Relaxed structures: amorphous Zr74La26 oxynitride with 50% N

A learned potential made each cell by melting and quenching, and DFT then relaxed it at 0 K.

A cell of the glass, with its volume free (La10N30O30Zr30), relaxed in r2SCAN+rVV10:
100
Lattice="11.26 0 0 0 11.26 0 0 0 11.26" pbc="T T T"
O 1.417 10.722 0.021
N 10.842 2.287 0.187
Zr 5.295 0.17 0.267
Zr 3.534 3.137 0.661
N 8.132 3.987 0.651
N 8.084 6.978 0.674
O 9.066 10.196 0.714
O 6.078 9.348 0.857
N 10.55 5.185 1.003
N 6.543 1.598 1.245
La 1.293 6.358 1.333
O 3.948 6.437 1.29
O 11.257 8.222 1.429
La 9.031 0.969 1.515
Zr 2.019 0.412 1.698
N 3.927 11.058 1.73
N 2.034 2.462 1.85
Zr 0.053 3.331 1.914
Zr 8.64 5.381 2.065
La 4.051 8.804 2.202
N 4.467 3.556 2.474
La 7.777 8.792 2.457
O 0.786 10.492 2.769
Zr 5.023 5.616 2.886
Zr 6.298 2.668 2.997
O 10.746 1.782 3.228
O 1.314 4.554 3.221
N 6.883 4.661 3.223
Zr 11.003 8.799 3.336
O 9.768 4.273 3.52
O 9.441 7.189 3.599
N 5.89 7.422 3.591
O 9.479 10.235 3.633
O 1.415 7.452 3.668
Zr 2.827 3.283 3.768
O 7.967 1.557 3.925
O 2.296 1.2 4.043
O 3.745 5.225 4.409
N 3.729 9.338 4.512
Zr 0.529 0.265 4.617
O 6.828 9.959 4.565
O 5.271 2.187 4.82
Zr 9.479 2.663 4.819
La 11.219 5.743 4.793
La 7.656 5.874 5.158
N 0.544 9.441 5.218
Zr 8.418 10.942 5.309
Zr 2.291 8.236 5.449
Zr 5.505 8.506 5.355
La 3.865 0.299 5.59
N 10.261 1.04 5.872
O 2.452 3.373 5.933
O 10.881 3.789 6.037
N 8.089 3.626 6.152
O 1.502 6.421 6.407
Zr 6.304 2.61 6.5
Zr 3.482 5.357 6.522
N 4.106 7.337 6.53
N 1.603 0.388 6.6
O 7.02 7.542 6.588
O 9.484 6.203 6.667
O 7.297 0.742 6.843
N 9.287 9.816 6.765
Zr 0.948 2.325 6.966
O 5.057 9.864 7.019
N 5.258 4.312 7.234
Zr 0.107 9.881 7.22
O 2.082 8.932 7.633
O 4.771 1.524 7.661
Zr 9.521 4.364 7.656
Zr 8.651 8.133 7.737
O 10.561 2.689 8.367
O 10.746 8.178 8.425
Zr 4.049 8.506 8.363
N 2.804 5.214 8.507
Zr 1.072 6.62 8.537
Zr 6.162 10.945 8.53
La 9.15 0.852 8.562
Zr 6.255 5.403 8.737
N 1.91 2.421 8.784
Zr 3.887 3.096 8.771
O 11.153 10.963 8.948
N 7.941 4.105 9.124
N 7.631 9.456 9.072
N 10.815 5.274 9.224
O 7.962 6.738 9.247
La 2.403 0.118 9.323
N 5.227 7.143 9.536
N 4.658 10.129 9.682
N 7.073 1.057 9.817
Zr 0.548 3.484 10.062
N 2.081 7.417 10.143
N 5.168 4.268 10.154
Zr 3.563 5.992 10.358
N 4.024 1.664 10.546
Zr 6.834 8.178 10.487
Zr 9.073 5.422 10.57
Zr 6.832 2.945 10.708
La 10.825 9.335 10.762
N 2.176 4.444 11.126

A cell of the glass, with its volume free (La11N31O30Zr30), relaxed in r2SCAN+rVV10:
102
Lattice="11.4293 0 0 0 11.4293 0 0 0 11.4293" pbc="T T T"
O 8.364 2.608 0.041
O 9.614 10.728 0.299
Zr 0.086 0.076 0.453
Zr 2.546 8.719 0.469
O 6.8 10.426 0.489
O 2.109 11.163 0.53
N 10.334 6.644 0.89
Zr 8.334 6.867 0.913
O 4.989 1.315 1.114
O 3.514 7.015 1.15
Zr 3.599 3.01 1.307
N 1.606 3.464 1.305
N 0.622 9.127 1.276
Zr 0.082 4.992 1.41
Zr 5.71 5.497 1.456
Zr 8.27 10.242 1.899
O 4.019 10.06 2.048
O 7.613 4.993 2.079
N 8.731 8.304 2.342
N 11.413 0.771 2.376
La 8.54 2.789 2.398
N 6.114 7.218 2.491
N 4.242 4.492 2.647
Zr 10.794 7.953 2.666
N 10.607 3.853 2.849
Zr 4.699 0.442 3.001
N 0.885 6.194 3.03
Zr 0.98 2.431 3.1
La 1.731 10.427 3.126
N 8.639 0.431 3.154
N 3.078 1.693 3.208
O 6.469 10.351 3.215
Zr 2.945 6.144 3.315
Zr 5.2 8.711 3.349
O 6.064 1.851 3.828
O 3.215 8.14 3.897
N 10.94 9.699 3.94
Zr 10.375 0.153 4.381
La 7.7 6.422 4.433
Zr 4.643 3.569 4.53
Zr 11.11 5.141 4.601
O 10.179 7.035 4.555
Zr 7.127 0.243 4.758
O 1.07 3.616 4.802
O 0.813 1.005 4.949
N 4.365 10.93 4.97
N 3.435 5.306 5.161
N 6.199 4.639 5.338
N 5.545 7.795 5.411
O 1.83 10.015 5.438
O 8.887 1.199 5.608
O 9.304 4.677 5.591
Zr 2.804 0.768 5.709
O 7.716 9.986 5.837
Zr 3.524 8.988 5.901
La 11.342 8.698 6.075
N 3.636 2.632 6.178
Zr 2.044 4.144 6.508
N 0.448 5.622 6.599
Zr 4.99 5.805 6.682
O 10.406 10.766 6.71
N 6.62 0.973 6.766
La 7.614 3.222 6.769
N 8.123 6.954 7.033
Zr 6.707 8.474 7.004
N 2.182 8.158 7.327
Zr 9.794 5.823 7.364
Zr 8.515 11.397 7.353
O 4.705 9.407 7.556
N 2.919 0.102 7.708
Zr 5.181 11.352 7.773
O 3.222 5.381 7.864
La 0.353 0.828 8.154
N 5.896 4.427 8.197
N 1.465 2.994 8.306
Zr 1.397 6.574 8.422
N 5.727 7.188 8.407
O 10.867 7.265 8.48
O 7.15 10.237 8.551
N 9.1 1.394 8.739
La 4.114 2.834 8.696
N 8.903 4.539 8.68
Zr 2.51 9.569 8.874
Zr 7.111 5.785 9.069
O 0.686 10.387 9.493
N 5.246 0.847 9.595
Zr 9.592 3.064 9.969
O 1.887 5.193 10.084
N 1.835 7.892 10.127
La 3.978 6.145 10.215
Zr 1.317 3.291 10.384
La 6.195 8.75 10.384
La 7.419 0.677 10.512
O 11.361 1.628 10.471
N 3.902 9.636 10.47
La 10.739 8.475 10.558
O 8.449 8.028 10.677
O 2.99 2.06 10.753
O 10.95 4.181 10.951
N 6.466 6.251 11.06
Zr 3.958 0.212 11.155
O 4.545 4.246 11.4

A cell of the glass, with its volume free (La10N30O30Zr30), relaxed in r2SCAN+rVV10:
100
Lattice="11.346 0 0 0 11.346 0 0 0 11.346" pbc="T T T"
N 5.956 3.655 0.14
Zr 1.208 1.838 0.23
N 6.75 8.792 0.208
La 10.102 4.789 0.276
Zr 7.516 2.206 0.358
Zr 3.139 10.441 0.51
Zr 5.05 7.768 0.639
N 8.201 0.225 0.74
N 7.995 6.28 0.801
O 9.769 9.1 0.963
N 0.467 3.434 1.412
O 0.26 6.271 1.396
Zr 6.25 10.698 1.375
N 2.753 1.036 1.463
N 10.956 0.392 1.583
N 8.37 3.417 1.675
N 3.545 4.47 1.693
Zr 6.755 4.729 1.712
N 4.639 9.489 1.968
O 1.992 9.556 2.045
N 5.865 1.285 2.215
Zr 1.603 4.988 2.209
N 5.64 6.64 2.32
Zr 4.019 2.359 2.455
Zr 7.543 7.729 2.568
La 0.098 8.198 2.591
Zr 9.243 11.149 2.754
N 7.572 9.79 3.033
O 9.342 7.23 3.222
La 1.339 0.261 3.317
La 10.271 3.219 3.353
N 2.656 6.853 3.414
N 5.711 3.86 3.503
Zr 4.47 5.515 3.53
Zr 3.448 8.773 3.513
N 8.723 1.356 4.029
Zr 6.661 1.922 4.02
N 1.288 4.486 4.189
O 10.531 10.402 4.208
N 3.166 1.866 4.306
O 6.967 7.376 4.533
O 8.995 4.564 4.843
N 2.198 9.825 4.813
N 0.202 1.827 4.875
O 0.258 7.451 4.921
Zr 6.91 9.753 4.983
N 6.074 0.271 5.248
O 4.935 9.008 5.173
Zr 1.898 6.187 5.36
La 9.207 6.87 5.42
Zr 1.77 2.94 5.5
Zr 10.036 0.756 5.709
N 4.159 5.852 5.765
La 3.808 11.189 6.055
Zr 0.821 9.178 6.206
O 8.37 10.769 6.229
N 6.389 2.715 6.302
Zr 5.837 7.214 6.398
Zr 8.166 3.874 6.48
O 7.628 8.488 6.588
O 1.236 4.725 6.83
Zr 4.981 4.093 6.876
O 10.871 10.688 7.001
Zr 7.044 0.836 7.066
N 8.976 1.978 7.122
N 6.705 5.464 7.081
O 1.708 7.5 7.076
O 3.241 2.816 7.21
O 10.328 8.09 7.171
O 2.056 10.195 7.581
O 0.639 1.941 7.843
O 9.366 4.704 7.873
Zr 9.112 9.568 7.853
O 5.346 11.323 7.998
O 5.346 8.328 8.144
La 11.254 6.23 8.371
Zr 1.906 3.74 8.679
Zr 0.712 0.017 8.793
Zr 10.105 2.672 8.795
O 7.785 11.032 8.813
O 5.089 3.932 8.911
La 3.236 7.658 8.912
O 7.988 8.476 9.22
Zr 6.273 9.807 9.449
O 0.017 4.107 9.54
La 7.041 5.184 9.541
N 2.508 5.523 9.472
O 10.543 9.945 9.487
La 4.263 1.385 9.608
O 8.493 3.152 10.096
O 9.87 6.576 10.105
N 2.167 0.057 10.235
N 10.861 1.299 10.179
N 2.689 2.927 10.416
O 5.066 6.335 10.474
Zr 3.916 4.575 10.883
N 5.185 11.002 10.864
O 3.374 8.525 11.006
Zr 8.711 7.927 11.051
Zr 10 11.081 11.237

A cell of the glass, with its volume free (La10N28O29Zr28), relaxed in r2SCAN+rVV10:
95
Lattice="10.9797 0 0 0 10.9797 0 0 0 10.9797" pbc="T T T"
Zr 7.914 10.501 0.076
O 1.938 0.667 0.198
N 9.896 10.476 0.291
N 7.75 8.326 0.422
Zr 5.583 7.998 0.551
O 1.476 9.179 0.627
O 4.607 1.296 0.721
O 7.414 1.587 0.697
La 10.674 4.663 0.81
O 2.586 4.259 0.95
N 3.653 6.991 0.972
O 5.924 3.848 1.208
N 10.774 2.153 1.325
Zr 0.414 0.061 1.648
Zr 7.753 5.352 1.715
La 3.513 10.269 1.85
Zr 4.271 5.034 1.883
O 5.985 6.401 1.991
N 9.442 6.553 2.133
Zr 8.889 1.879 2.247
La 1.409 7.158 2.238
O 5.548 9.19 2.235
Zr 5.506 2.05 2.342
O 8.056 10.532 2.29
Zr 8.791 8.419 2.431
N 8.65 3.849 2.819
O 10.709 9.208 2.805
O 0.725 4.96 2.996
La 1.73 2.771 3.227
N 4.16 3.281 3.164
N 1.725 0.254 3.35
O 2.803 8.603 3.419
O 4.768 0.466 3.633
O 7.113 1.897 3.644
O 9.927 0.996 3.739
O 3.609 5.776 3.779
La 4.967 7.643 3.839
O 7.577 8.104 4.151
Zr 1.039 9.565 4.415
La 7.079 10.563 4.386
O 6.29 5.272 4.613
O 0.708 7.287 4.647
Zr 7.616 3.646 4.772
Zr 10.757 5.434 4.766
O 0.381 3.348 5.096
Zr 4.524 4.128 5.092
Zr 3.747 0.39 5.417
O 8.837 5.422 5.507
Zr 10.148 1.304 5.721
N 2.984 2.225 5.787
O 2.705 9.584 5.804
Zr 7.228 6.828 6.009
N 0.041 10.29 6.067
N 8.629 2.739 6.242
N 5.903 2.947 6.197
O 5.595 0.075 6.273
N 8.456 0.175 6.275
La 2.604 6.971 6.283
N 5.191 7.224 6.441
N 0.629 5.462 6.739
N 3.512 4.625 6.82
Zr 1.546 3.483 6.903
O 7.732 8.443 7.022
Zr 7.243 1.475 7.365
O 0.056 2.164 7.452
Zr 9.176 9.77 7.611
Zr 1.518 10.13 7.586
Zr 4.372 2.652 7.712
La 9.214 4.296 7.849
O 7.287 5.756 7.828
O 3.397 0.036 7.913
La 5.603 9.443 8.123
Zr 5.046 5.88 8.266
N 1.62 8.317 8.434
Zr 0.617 6.337 8.736
N 10.899 10.469 8.817
N 2.585 2.43 8.905
N 9.792 7.559 8.927
N 5.538 1.458 9.003
O 8.034 2.637 8.956
N 2.954 6.168 8.96
N 7.75 10.513 8.951
N 4.923 4.093 9.358
N 0.573 4.348 9.464
N 5.806 7.332 9.536
Zr 7.942 6.925 9.704
La 0.19 1.684 9.791
Zr 3.672 0.684 9.929
Zr 2.747 4.286 9.903
Zr 6.457 2.909 10.235
Zr 10.861 8.942 10.191
Zr 2.848 7.893 10.254
N 4.259 9.564 10.418
N 8.266 5.126 10.696
O 0.848 6.891 10.802

A cell of the glass, with its volume free (La11N31O30Zr30), relaxed in r2SCAN+rVV10:
102
Lattice="11.5594 0 0 0 11.5594 0 0 0 11.5594" pbc="T T T"
O 2.546 6.95 0.135
O 5.136 7.897 0.231
Zr 10.305 2.541 0.272
N 0.256 4.553 0.28
O 8.136 7.561 0.446
O 0.783 1.929 0.463
O 5.519 2.555 0.618
Zr 3.281 8.653 0.977
O 7.612 11.091 1.1
O 11.266 7.249 1.294
Zr 5.653 0.664 1.536
Zr 7.232 3.458 1.512
O 10.814 10.434 1.499
La 3.484 3.423 1.813
O 9.383 3.613 1.884
O 1.945 9.959 1.871
La 6.512 7.271 2.118
N 6.081 4.984 2.346
N 3.898 1.126 2.461
La 11.062 5.034 2.585
N 4.323 8.261 2.9
N 6.666 2.258 3.14
O 1.549 2.784 3.11
La 0.041 8.869 3.072
O 2.619 5.257 3.202
La 8.419 0.085 3.298
La 1.732 0.465 3.386
N 6.049 11.193 3.425
O 7.006 8.478 4.234
O 9.62 9.802 4.159
Zr 5.944 4.164 4.288
Zr 3.444 6.826 4.323
N 10.255 6.979 4.275
Zr 5.159 9.482 4.302
Zr 4.946 1.077 4.44
O 10.544 1.066 4.356
O 1.573 7.744 4.545
Zr 2.167 3.857 4.759
N 4.233 3.178 4.86
N 11.525 4.359 4.928
N 0.796 10.387 4.921
O 3.639 11.054 4.914
O 5.196 5.937 4.973
Zr 8.856 8.138 5.163
Zr 0.276 6.349 5.608
Zr 11.078 2.442 5.693
N 4.071 8.35 5.729
Zr 10.58 10.906 5.761
O 1.643 2.133 5.874
O 7.169 3.868 5.944
N 8.336 0.078 5.998
N 2.313 5.557 5.974
Zr 2.295 9.444 5.981
O 7.83 6.727 6.24
O 5.725 1.517 6.371
Zr 8.808 5.005 6.672
Zr 7.737 1.808 6.783
La 5.693 7.163 7.042
N 9.676 9.253 7.003
N 11.322 0.73 7.116
N 9.595 2.981 7.066
Zr 4.709 3.201 7.25
N 10.595 6.167 7.235
N 1.278 7.944 7.409
Zr 1.884 0.945 7.622
O 6.349 9.496 7.641
Zr 8.06 10.424 7.76
N 2.483 10.579 7.754
Zr 2.468 6.154 7.89
O 4.363 5.199 8.018
Zr 10.96 8.125 8.276
N 3.495 2.118 8.38
N 8.194 0.979 8.69
N 8.44 5.095 8.66
Zr 10.369 1.428 8.823
N 6.017 2.991 8.906
Zr 10.659 5.077 9.001
O 3.669 7.59 8.955
Zr 2.254 9.151 9.198
N 1.251 5.188 9.281
O 0.972 1.516 9.383
O 6.4 7.166 9.428
Zr 7.868 3.364 9.724
N 10.23 3.219 9.898
O 8.065 9.915 9.855
N 10.247 6.834 10.025
N 0.297 9.124 9.954
La 5.561 9.442 10.023
Zr 4.712 2.063 10.142
Zr 8.044 6.489 10.273
Zr 1.464 3.331 10.447
La 4.563 5.836 10.48
O 5.66 0.288 10.841
Zr 8.1 0.326 10.811
N 10.163 0.492 10.769
N 3.385 3.578 10.949
N 3.236 9.901 10.869
O 7.181 4.868 11.106
Zr 0.592 6.464 11.259
N 8.152 2.278 11.485
La 9.789 9.132 11.519
La 0.933 11.242 11.497

A cell of the glass, with its volume free (La10N30O30Zr30), relaxed in r2SCAN+rVV10:
100
Lattice="11.3697 0 0 0 11.3697 0 0 0 11.3697" pbc="T T T"
O 2.737 5.989 0.084
N 0.422 7.766 0.335
La 2.935 8.328 0.287
N 6.722 0.339 0.531
O 1.735 11.252 0.481
N 0.27 4.556 0.691
Zr 8.617 10.76 0.683
La 0.189 2.153 1.037
Zr 10.164 6.015 1.034
O 4.221 4.072 1.186
N 4.341 10.142 1.193
N 8.124 5.731 1.324
Zr 6.221 5.023 1.568
O 10.41 10.803 1.801
Zr 11.285 8.987 1.944
N 5.733 7.031 1.985
O 6.615 2.919 2.245
Zr 2.722 11.028 2.225
Zr 5.823 11.068 2.188
La 2.02 5.336 2.26
N 9.842 7.654 2.392
O 1.962 9.01 2.413
N 7.58 9.774 2.4
Zr 7.777 7.657 2.467
O 4.164 1.061 2.76
O 1.333 0.988 3.014
N 10.074 2.133 2.99
Zr 4.581 2.99 3.187
O 11.09 5.499 3.279
Zr 8.11 1.92 3.569
O 2.644 3.642 3.58
O 5.495 4.898 3.633
Zr 10.816 0.335 3.762
O 3.238 6.899 3.898
Zr 5.251 6.926 3.953
O 6.461 0.419 4.089
N 11.303 9.125 4.264
Zr 10.345 7.076 4.405
N 7.655 7.212 4.429
O 2.99 10.356 4.454
Zr 1.935 8.483 4.556
Zr 7.623 10.192 4.58
N 9.016 0.24 4.744
O 5.556 8.902 4.818
La 10.876 3.769 4.894
N 8.336 3.217 4.999
O 4.512 2.844 5.215
O 0.955 6.751 5.257
La 2.468 1.36 5.391
Zr 7.752 5.088 5.499
O 0.289 0.656 5.577
N 9.705 5.716 5.805
La 3.535 4.741 5.94
Zr 4.269 9.901 6.056
O 1.487 3.42 6.299
N 5.73 5.894 6.265
N 7.99 9.477 6.507
O 4.29 0.383 6.643
Zr 6.79 7.798 6.611
N 2.696 8.523 6.609
La 10.48 10.199 6.685
La 8.135 2.038 7.208
Zr 0.91 6.992 7.348
N 8.036 4.508 7.474
O 5.336 8.903 7.554
N 10.573 7.914 7.779
O 2.361 1.502 8.031
N 9.056 0.054 8.116
O 10.442 2.353 8.15
Zr 9.504 5.905 8.118
O 4.192 4.068 8.178
N 0.245 5.186 8.228
Zr 4.69 1.745 8.322
Zr 0.956 3.074 8.316
Zr 6.163 4.971 8.274
N 7.566 6.988 8.328
Zr 3.602 8.128 8.563
Zr 7.54 10.102 8.577
N 6.205 0.208 8.722
N 6.434 2.902 8.743
N 0.359 10.457 9.124
N 1.735 7.407 9.217
O 4.591 6.487 9.45
Zr 10.35 0.589 9.526
Zr 2.143 0.212 9.783
O 2.1 4.039 9.833
Zr 10.931 8.593 9.834
N 3.429 9.781 9.76
O 0.682 1.746 10.103
N 4.079 1.273 10.185
O 6.456 9.233 10.215
Zr 0.843 5.694 10.258
N 9.916 6.356 10.26
Zr 3.913 4.698 10.466
N 9.186 9.646 10.46
Zr 5.169 10.84 10.493
La 7.377 7.211 10.574
O 6.12 4.836 10.762
La 7.088 2.409 10.863
O 9.345 1.248 11.254
